Relaxed structures from a DFT study of a C vacancy near the interface of SiO2 on the polar faces of 4H-SiC

They can include metastable forms and reference structures, such as a clean host or a free molecule. Learned potentials proposed many of the starting structures, and made any amorphous part.

A periodic cell (C181H16O126Si240, charge -1, net moment 1 μB), relaxed in HSE06:
563
Lattice="10.6704 11.089 0 -11.524 11.089 0 -0.8096 0.6209 25.9901" pbc="T T T"
C 4.12 4.642 0.415
C 3.63 15.728 0.52
C 1.911 2.397 0.635
Si 0.617 3.745 0.64
C -7.923 7.641 0.638
C 3.218 7.676 0.589
C -1.144 3.057 0.721
C -4.928 6.868 0.727
C 6.172 6.879 0.69
C -2.813 9.031 0.723
C 8.281 9.05 0.715
C 4.512 12.723 0.667
C -6.591 12.757 0.656
C 0.548 16.395 0.739
Si 2.797 5.889 0.824
C -1.832 6.04 0.817
C 0.194 8.287 0.844
C -5.792 9.837 0.794
C 5.32 9.832 0.796
C 2.327 10.546 0.777
C -8.785 10.597 0.76
C -0.671 11.202 0.791
C 10.425 11.234 0.768
C -3.559 12.144 0.75
C 7.518 12.131 0.776
C 1.463 13.465 0.784
C -1.503 14.146 0.807
C -4.476 14.993 0.787
C 6.599 14.99 0.813
C -2.329 17.167 0.815
C -0.238 19.397 0.812
C 1.184 5.419 1.109
Si -7.922 14.042 1.213
Si 3.203 13.988 1.25
Si 2.328 16.953 1.183
Si -6.212 8.101 1.344
Si 4.901 8.104 1.334
Si -9.198 8.849 1.347
Si -4.058 10.331 1.286
Si 7.039 10.341 1.304
Si -5.772 16.238 1.284
Si 5.308 16.225 1.318
Si -2.347 4.318 1.409
Si -3.201 7.303 1.35
Si 1.907 8.792 1.36
Si -1.104 9.493 1.403
Si 4.039 11.044 1.38
Si -7.068 11.075 1.365
Si 1.039 11.739 1.4
Si -10.074 11.817 1.373
Si -4.928 13.282 1.363
Si 6.167 13.274 1.39
Si 0.187 14.67 1.403
Si -2.776 15.42 1.404
Si -0.645 17.69 1.444
Si -3.657 18.428 1.352
Si -1.534 20.62 1.382
Si -1.457 1.409 1.497
Si -0.149 6.574 1.513
Si -1.888 12.458 1.516
C -7.953 14.12 3.145
C 2.321 16.944 3.133
C -3.223 7.322 3.24
C -6.226 8.097 3.226
C 4.901 8.095 3.217
C 1.934 8.697 3.248
C -9.193 8.83 3.234
C -4.065 10.326 3.202
C 7.038 10.323 3.213
C -7.077 11.09 3.244
C -4.943 13.267 3.245
C 3.189 13.988 3.176
C -5.789 16.223 3.185
C 5.286 16.213 3.214
C -3.639 18.423 3.236
C 0.567 3.625 3.305
C -2.388 4.358 3.28
C -1.098 9.518 3.282
C 4.029 11.028 3.257
C 1.048 11.725 3.277
C -10.063 11.799 3.253
C -1.925 12.484 3.347
C 9.166 12.495 3.335
C 6.151 13.246 3.267
C 0.196 14.694 3.277
C -2.782 15.458 3.273
C -0.644 17.672 3.296
C -1.519 20.631 3.263
C -0.259 6.578 3.36
Si 4.459 6.372 3.838
Si -4.505 8.58 3.835
Si 6.604 8.585 3.845
Si -8.368 12.345 3.846
Si -6.24 14.517 3.835
Si 1.915 15.221 3.829
Si 4.015 17.449 3.831
Si 0.203 1.96 3.907
Si 2.183 4.228 3.859
Si -0.664 4.822 3.896
Si -3.666 5.598 3.862
Si 1.502 6.905 3.929
Si -1.523 7.803 3.921
Si -7.497 9.344 3.864
Si 3.609 9.288 3.873
Si 0.632 9.97 3.891
Si -10.476 10.065 3.873
Si -2.369 10.755 3.909
Si 8.73 10.776 3.9
Si -5.36 11.541 3.862
Si 5.739 11.52 3.876
Si 2.757 12.263 3.867
Si -0.212 12.972 3.93
Si -3.231 13.736 3.896
Si 7.865 13.73 3.9
Si 4.875 14.485 3.859
Si -1.073 15.94 3.897
Si -4.083 16.701 3.854
Si 1.072 18.181 3.852
Si -1.935 18.912 3.888
C 4.456 6.356 5.748
C -4.512 8.576 5.737
C 6.59 8.573 5.742
C -6.219 14.487 5.74
C 1.915 15.223 5.739
C -4.083 16.695 5.746
C 4.02 17.446 5.734
C 1.066 18.176 5.748
C 0.189 1.896 5.804
C 2.336 4.143 5.773
C -0.679 4.864 5.797
C -3.666 5.606 5.757
C 1.485 7.072 5.806
C -1.526 7.82 5.799
C -7.493 9.324 5.759
C 3.605 9.304 5.769
C -10.476 10.046 5.771
C 0.623 10.023 5.785
C -2.375 10.763 5.788
C 8.721 10.764 5.783
C -5.358 11.52 5.754
C 5.737 11.51 5.766
C -8.347 12.289 5.753
C 2.755 12.266 5.768
C -0.226 12.988 5.802
C -3.23 13.731 5.775
C 7.862 13.728 5.783
C 4.879 14.479 5.757
C -1.08 15.946 5.774
C -1.939 18.908 5.771
Si 0.622 3.637 6.374
Si -2.377 4.37 6.382
Si 2.761 5.847 6.413
Si -0.233 6.578 6.39
Si -3.242 7.335 6.371
Si -6.218 8.082 6.367
Si 4.887 8.075 6.38
Si -9.193 8.815 6.384
Si 1.907 8.794 6.404
Si -1.09 9.535 6.409
Si -4.087 10.287 6.394
Si 7.015 10.286 6.398
Si -7.069 11.048 6.381
Si 4.034 11.027 6.396
Si -10.052 11.778 6.399
Si 1.054 11.755 6.405
Si -1.948 12.491 6.387
Si 9.152 12.493 6.388
Si -4.946 13.241 6.372
Si 6.156 13.233 6.383
Si -7.921 14.003 6.388
Si 3.183 13.987 6.392
Si 0.213 14.722 6.381
Si -2.797 15.46 6.371
Si -5.796 16.211 6.362
Si 5.296 16.211 6.365
Si 2.333 16.944 6.383
Si -0.642 17.679 6.368
Si -3.659 18.426 6.361
Si -1.513 20.635 6.394
C -3.243 7.34 8.247
C -5.797 16.208 8.247
C 5.293 16.209 8.249
C -0.639 17.679 8.245
C -3.662 18.43 8.238
C 0.638 3.636 8.265
C -2.377 4.363 8.264
C 2.762 5.85 8.306
C -0.219 6.589 8.267
C -6.215 8.074 8.265
C 4.886 8.073 8.275
C -9.192 8.807 8.277
C 1.907 8.805 8.294
C -1.087 9.544 8.292
C -4.086 10.288 8.287
C 7.013 10.288 8.291
C -7.066 11.033 8.282
C 4.031 11.027 8.293
C -10.044 11.769 8.293
C 1.05 11.763 8.297
C -1.949 12.487 8.259
C 9.144 12.487 8.264
C -4.946 13.225 8.257
C 6.148 13.221 8.267
C -7.91 13.984 8.291
C 3.182 13.98 8.291
C 0.217 14.723 8.259
C -2.793 15.454 8.25
C 2.329 16.939 8.281
C -1.513 20.634 8.281
Si -1.941 6.12 8.832
Si -1.485 14.201 8.847
Si -4.533 14.954 8.833
Si 6.559 14.953 8.84
Si -2.361 17.212 8.822
Si -1.06 3.113 8.851
Si 1.049 5.35 8.916
Si -4.939 6.839 8.89
Si -7.912 7.575 8.912
Si 3.189 7.573 8.927
Si 0.196 8.306 8.909
Si -2.804 9.052 8.904
Si -5.793 9.794 8.917
Si 5.308 9.791 8.925
Si -8.767 10.534 8.911
Si 2.33 10.528 8.922
Si -11.762 11.277 8.905
Si -0.666 11.273 8.911
Si -3.653 12.015 8.912
Si 7.446 12.015 8.918
Si -6.644 12.75 8.937
Si 4.453 12.746 8.942
Si -9.618 13.501 8.922
Si 1.48 13.494 8.925
Si -7.49 15.703 8.924
Si 3.603 15.704 8.918
Si 0.624 16.442 8.909
Si -5.36 17.928 8.888
Si -0.229 19.399 8.896
Si -3.227 20.144 8.9
C -1.047 3.097 10.713
C -1.94 6.125 10.68
C -1.472 14.186 10.708
C -4.541 14.941 10.684
C 6.551 14.94 10.691
C -2.362 17.214 10.67
C 1.05 5.346 10.826
C -4.936 6.834 10.787
C -7.906 7.572 10.819
C 3.194 7.574 10.829
C 0.192 8.3 10.798
C -2.804 9.049 10.798
C -5.79 9.789 10.823
C 5.308 9.79 10.829
C -8.77 10.529 10.801
C 2.325 10.529 10.809
C -11.766 11.279 10.798
C -0.67 11.279 10.802
C -3.647 12.016 10.823
C 7.449 12.016 10.829
C -9.616 13.504 10.83
C 1.479 13.502 10.832
C -7.484 15.701 10.829
C 3.608 15.701 10.826
C 0.623 16.435 10.818
C -5.358 17.924 10.785
C -0.234 19.389 10.787
C -3.229 20.139 10.796
C -6.644 12.743 10.867
C 4.45 12.743 10.872
Si -2.369 4.357 11.092
Si -2.792 15.448 11.088
Si -5.33 5.096 11.389
Si -0.26 6.564 11.397
Si -3.219 7.303 11.387
Si -9.202 8.804 11.413
Si 1.895 8.803 11.421
Si -1.086 9.546 11.395
Si -4.079 10.284 11.434
Si 7.02 10.285 11.439
Si -10.053 11.77 11.404
Si 1.043 11.768 11.41
Si -4.919 13.257 11.446
Si -5.752 16.186 11.386
Si -0.685 17.655 11.391
Si -3.642 18.393 11.383
Si -1.511 20.637 11.39
Si -1.512 1.43 11.453
Si 0.601 3.625 11.455
Si 2.764 5.848 11.453
Si -6.199 8.065 11.46
Si 4.901 8.065 11.464
Si -7.077 11.003 11.476
Si 4.019 11.003 11.482
Si -1.939 12.519 11.452
Si 6.176 13.257 11.452
Si -7.923 13.993 11.497
Si 3.171 13.993 11.501
Si 0.175 14.714 11.455
Si 2.335 16.937 11.451
C -2.361 4.338 12.815
C -2.785 15.429 12.811
C -5.282 5.082 13.269
C -0.287 6.532 13.298
C -3.199 7.269 13.281
C -9.22 8.798 13.288
C 1.877 8.797 13.295
C -1.084 9.559 13.264
C -4.078 10.28 13.322
C 7.02 10.281 13.328
C -10.049 11.769 13.262
C 1.047 11.767 13.268
C -5.705 16.172 13.265
C -0.713 17.622 13.291
C -3.623 18.359 13.278
C -1.508 20.648 13.26
C -1.516 1.453 13.432
C 0.562 3.627 13.408
C 2.785 5.861 13.356
C -6.18 8.057 13.403
C 4.92 8.057 13.405
C -7.078 10.982 13.401
C 4.016 10.982 13.404
C -1.943 12.543 13.431
C -4.903 13.268 13.378
C 6.192 13.267 13.385
C 0.135 14.716 13.41
C 2.355 16.949 13.357
C -7.941 14.011 13.458
C 3.152 14.011 13.465
Si -0.906 4.793 13.842
Si -3.461 5.437 13.789
Si -1.504 7.814 13.842
Si -1.332 15.884 13.839
Si -3.886 16.527 13.786
Si -1.928 18.904 13.837
Si -2.743 2.882 13.873
Si -6.544 6.299 13.919
Si 4.556 6.3 13.916
Si 1.419 7.071 13.892
Si -10.481 10.048 13.877
Si 0.615 10.045 13.883
Si -2.371 10.775 13.927
Si 8.729 10.775 13.928
Si -3.17 13.972 13.869
Si 0.992 18.163 13.889
Si 0.224 1.874 13.99
Si 2.248 4.196 14.029
Si -4.435 8.527 13.955
Si 6.665 8.527 13.957
Si -7.544 9.216 14.029
Si 3.555 9.216 14.031
Si -5.354 11.519 13.957
Si 5.74 11.518 13.962
Si -8.364 12.238 13.958
Si 2.73 12.236 13.966
Si -0.205 12.962 13.994
Si -6.175 14.505 13.954
Si 4.919 14.504 13.959
Si 1.817 15.287 14.039
C -2.379 4.408 15.131
C -2.805 15.498 15.127
H 1.259 7.142 15.339
H 0.83 18.234 15.336
O -6.307 6.162 15.549
O 4.799 6.163 15.544
O -1.56 7.942 15.472
O -10.428 10.212 15.522
O 0.664 10.207 15.528
O -1.98 19.028 15.468
O 2.001 4.481 15.644
O -4.108 8.56 15.586
O 6.996 8.556 15.587
O -7.775 8.936 15.647
O -2.366 10.509 15.558
O 8.737 10.506 15.559
O -5.447 11.522 15.573
O 5.626 11.52 15.578
O -8.573 12.115 15.588
O 2.518 12.11 15.597
O -6.009 14.718 15.585
O 5.079 14.718 15.59
O 0.427 1.656 15.651
O 3.327 8.943 15.65
O -0.002 12.74 15.656
O 1.562 15.571 15.657
Si -2.613 8.999 16.121
Si -3.032 20.084 16.12
H -2.396 4.448 16.216
Si -9.996 11.629 16.212
Si 1.095 11.622 16.223
H -2.823 15.538 16.213
Si -6.334 16.004 16.51
Si 4.754 16.003 16.516
H -0.705 1.746 17.075
Si 2.405 5.135 17.074
O 2.444 6.748 17.075
Si -8.029 8.24 17.104
Si 3.082 8.241 17.105
Si -5.291 11.817 17.136
Si 5.787 11.823 17.14
H -1.122 12.847 17.082
Si 1.968 16.221 17.091
O 2.005 17.835 17.084
O -4.06 12.838 17.329
O 7.012 12.854 17.312
O -7.64 15.666 17.395
O 3.448 15.663 17.403
O -5.249 16.362 17.646
O -4.83 5.27 17.651
O -2.35 8.933 17.688
O -6.624 12.529 17.727
O 4.454 12.528 17.746
O -2.766 20.013 17.687
O -6.574 8.177 17.791
O 4.541 8.173 17.781
O -9.878 11.484 17.813
O 1.207 11.466 17.825
O -1.093 1.515 17.928
O -5.025 10.383 17.852
O 6.073 10.392 17.854
O -1.492 12.627 17.945
O -9.023 9.089 18.057
O 2.09 9.084 18.066
O 1.503 4.579 18.291
O 1.079 15.673 18.326
Si -2.906 13.219 18.391
Si 8.173 13.222 18.371
O -2.385 3.754 18.492
O -2.815 14.842 18.52
Si -5.523 9.053 18.632
Si 5.581 9.056 18.629
O -2.153 6.458 18.691
O -2.579 17.542 18.705
Si -2.713 7.964 18.924
Si -9.622 10.313 18.931
Si 1.475 10.296 18.945
Si -3.129 19.053 18.929
O -4.324 8.048 19.031
O -4.74 19.15 19.04
Si -6.964 13.289 19.119
Si 4.122 13.291 19.14
Si -5.216 5.021 19.245
O -8.524 13.674 19.222
Si -5.649 16.114 19.238
O 2.562 13.686 19.265
O -6.038 14.559 19.392
O 5.053 14.559 19.403
Si -2.396 5.048 19.467
Si -2.835 16.139 19.49
Si 1.895 3.688 19.599
Si 1.459 14.791 19.646
H -6.26 5.919 19.73
O 0.084 9.966 19.687
H -6.7 17.008 19.712
O -0.357 21.099 19.657
O -3.326 12.507 19.782
O 7.738 12.519 19.762
O -6.232 9.548 19.98
O 4.856 9.545 19.97
O 0.541 2.968 20.111
O -3.867 5.203 20.122
O -8.583 10.651 20.148
O -4.311 16.303 20.129
O 2.512 10.648 20.16
O 0.104 14.086 20.18
O -2.058 8.562 20.256
O -6.563 12.243 20.271
O 4.526 12.242 20.288
O -2.457 19.646 20.256
O -1.29 4.818 20.611
Si -7.036 10.758 20.66
Si 4.061 10.75 20.665
O -1.749 15.914 20.655
O 2.46 4.634 20.814
Si -1.002 9.63 20.838
Si -1.429 20.753 20.815
O 2.014 15.729 20.873
Si -0.485 3.552 21.231
O -1.832 10.933 21.325
O 9.228 10.939 21.3
Si -2.829 12.211 21.285
Si 8.245 12.228 21.264
Si -0.936 14.663 21.292
O -1.526 2.422 21.684
O -1.962 13.511 21.733
O 1.069 6.647 21.762
O 0.636 17.764 21.761
Si 1.687 5.193 22.133
O -0.273 8.92 22.098
O -0.651 20.085 22.069
O 4.54 10.647 22.207
O -6.575 10.672 22.209
O -4.158 11.988 22.203
O 6.919 12.024 22.19
Si 1.236 16.314 22.178
O 0.469 4.14 22.408
O -0.005 15.283 22.483
Si 0.188 7.54 22.788
Si -0.211 18.708 22.767
Si -5.455 11.49 23.066
Si 5.623 11.522 23.055
O -1.099 6.653 23.232
O -1.533 17.871 23.226
O 2.598 5.433 23.449
O 2.111 16.558 23.513
O 4.753 12.638 23.798
O -6.26 12.608 23.871
O -2.67 4.41 24.026
O 1.173 7.861 24.05
O 0.754 18.986 24.041
O -2.68 15.548 24.128
O 3.955 8.201 24.246
O -7.284 14.772 24.193
O -1.509 2.021 24.299
O -6.04 6.013 24.326
O -7.134 8.235 24.303
O -4.369 8.198 24.345
O -8.764 10.123 24.335
O 2.356 10.13 24.287
O -4.919 10.587 24.276
O 6.18 10.669 24.294
O -11.105 11.369 24.331
O -1.767 13.119 24.346
O 3.717 14.791 24.259
O -6.393 17.112 24.26
O -4.824 19.361 24.291
Si -1.6 5.634 24.392
O -2.374 10.374 24.367
O 0 11.261 24.359
O -8.846 12.675 24.351
O 2.196 12.685 24.408
O -2.789 21.465 24.362
Si -7.756 16.243 24.539
Si -1.924 16.964 24.498
Si 3.255 16.26 24.629
Si 2.458 8.587 24.728
Si 5.34 7.537 24.81
Si -8.647 8.578 24.78
Si -7.4 13.291 24.76
Si 3.662 13.291 24.771
Si -5.769 7.52 24.856
Si -3.757 9.651 24.863
Si 7.329 9.697 24.852
Si 1.499 11.326 24.925
Si -9.603 11.359 24.908
Si -1.463 11.629 24.923
Si 9.608 11.674 24.898
Si -2.497 3.108 25.013
O -0.339 4.822 24.983
Si -2.72 14.213 25.077
O -0.518 16.757 25.319
O -2.381 6.673 25.387
O -4.071 13.238 25.364
O 6.867 13.205 25.372
O -2.964 17.852 25.371
H 1.218 2.834 25.549
H -0.652 8.819 25.743
H -6.628 10.466 25.691
H 4.488 10.471 25.694
H 0.571 14.09 25.68
H -5.248 15.597 25.684
H 5.814 15.594 25.709
H -1.073 19.973 25.708
